Relaxed crystal structures

ScPuO4 (R-3m), relaxed in r2SCAN:
{"group": "R-3m", "cell": {"a": 3.783, "c": 16.86}, "sites": [["Sc", "3a", 0, 0, 0], ["Pu", "3b", 0, 0, 0.5], ["O", "6c", 0, 0, 0.1269], ["O", "6c", 0, 0, 0.376]]}

ZnRuO4 (P21/c), relaxed in r2SCAN:
{"group": "P2_1/c", "cell": {"a": 5.498, "b": 4.529, "c": 5.512, "beta": 112.01}, "sites": [["Zn", "2a", 0, 0, 0], ["Ru", "2d", 0.5, 0, 0.5], ["O", "4e", 0.182, 0.1947, 0.3698], ["O", "4e", 0.3546, 0.7296, 0.6778]]}

MgRuO4 (P21/c), relaxed in r2SCAN:
{"group": "P2_1/c", "cell": {"a": 5.537, "b": 4.589, "c": 5.499, "beta": 113.35}, "sites": [["Mg", "2a", 0, 0, 0], ["Ru", "2d", 0.5, 0, 0.5], ["O", "4e", 0.1834, 0.1909, 0.369], ["O", "4e", 0.3542, 0.7242, 0.6712]]}

KRuO4 (I41/a), relaxed in HSE06:
{"group": "I4_1/a", "origin": 2, "cell": {"a": 5.718, "c": 12.977}, "sites": [["K", "4a", 0, 0.25, 0.125], ["Ru", "4b", 0, 0.25, 0.625], ["O", "16f", 0.1154, 0.027, 0.6963]]}

CuRuO4 (P21/c), relaxed in r2SCAN:
{"group": "P2_1/c", "cell": {"a": 5.357, "b": 4.487, "c": 5.471, "beta": 112.67}, "sites": [["Cu", "2a", 0, 0, 0], ["Ru", "2d", 0.5, 0, 0.5], ["O", "4e", 0.1626, 0.1934, 0.3585], ["O", "4e", 0.3495, 0.7079, 0.6604]]}

CuAsO4 (C2/c), relaxed in r2SCAN:
{"group": "C2/c", "cell": {"a": 7.701, "b": 5.89, "c": 7.19, "beta": 96.91}, "sites": [["Cu", "4c", 0.25, 0.25, 0], ["As", "4e", 0, 0.0642, 0.25], ["O", "8f", 0.0277, 0.229, 0.061], ["O", "8f", 0.1932, 0.0771, 0.7918]]}

ScPuO4 (P2/c), relaxed in r2SCAN:
{"group": "P2/c", "cell": {"a": 5.138, "b": 5.19, "c": 5.189, "beta": 91.78}, "sites": [["Pu", "2e", 0, 0.7487, 0.25], ["Sc", "2f", 0.5, 0.2478, 0.25], ["O", "4g", 0.2487, 0.4857, 0.4749], ["O", "4g", 0.2504, 0.0127, 0.0015]]}

MgOsO4 (P21/c), relaxed in r2SCAN:
{"group": "P2_1/c", "cell": {"a": 5.547, "b": 4.604, "c": 5.52, "beta": 113.02}, "sites": [["Mg", "2a", 0, 0, 0], ["Os", "2d", 0.5, 0, 0.5], ["O", "4e", 0.18, 0.1863, 0.3691], ["O", "4e", 0.3579, 0.7213, 0.6701]]}
